Relaxed structures from a DFT study of the aqueous cleavage of the Sc-O bond of Sc(OH)F(H2O)-OSc(OH)2(H2O) (a cluster model of Sc2O3) by OH⁻; 3 further explicit waters, hydrolysis

They can include metastable forms and fragments. Learned potentials proposed many of the starting structures.

The reactants' complex (1 F, 14 H, 10 O and 2 Sc atoms, charge -1, singlet), relaxed in B3LYP-D4 in a continuum of water:
27
pbc="F F F"
O 0.143 -1.694 2.141
Sc 1.525 -0.315 1.039
O 2.515 1.175 0.067
O 1.678 -1.743 -0.391
O -0.251 0.741 0.79
Sc -2.042 0.05 -0.187
O -0.715 -1.382 -1.402
O -2.194 -1.542 1.117
F -3.448 -0.427 -1.491
O -1.352 1.56 -1.74
O 1.267 1.793 -2.155
O 2.742 -0.461 2.619
O -3.228 1.352 0.781
H -0.368 1.657 -1.901
H 3.479 1.18 -0.001
H 2.343 -1.625 -1.084
H -1.759 1.47 -2.615
H -1.126 -2.245 -1.556
H -2.856 -1.456 1.818
H 3.56 0.053 2.657
H 0.218 -1.576 -1.062
H 1.508 2.702 -2.385
H 1.783 1.582 -1.311
H 0.408 -2.62 2.244
H -0.107 1.688 0.655
H -0.817 -1.696 1.766
H -2.907 1.78 1.586

The products' complex (1 F, 14 H, 10 O and 2 Sc atoms, charge -1, singlet), relaxed in B3LYP-D4 in a continuum of water:
27
pbc="F F F"
O -0.671 -2.391 -0.037
Sc -1.098 -0.788 1.494
O -2.164 -2.113 2.52
O -2.04 0.153 -0.075
O 0.933 -0.835 1.793
Sc 1.689 0.187 -1.776
O -0.393 0.94 -1.853
O 1.977 1.186 -3.463
F 3.54 -0.362 -1.468
O 1.651 1.05 0.193
O -0.173 2.806 1.136
O -1.315 0.91 2.608
O 0.952 -1.686 -1.939
H 0.996 1.76 0.43
H -2.733 -1.852 3.257
H -2.577 0.919 0.173
H 1.452 0.3 0.865
H -1.079 0.628 -1.144
H 2.829 1.139 -3.918
H -0.96 0.933 3.508
H -0.836 0.881 -2.712
H -0.83 3.067 0.474
H -0.642 2.129 1.716
H -0.041 -2.133 -0.795
H 1.4 -1.648 1.556
H -1.453 -2.776 -0.461
H 1.584 -2.406 -2.081
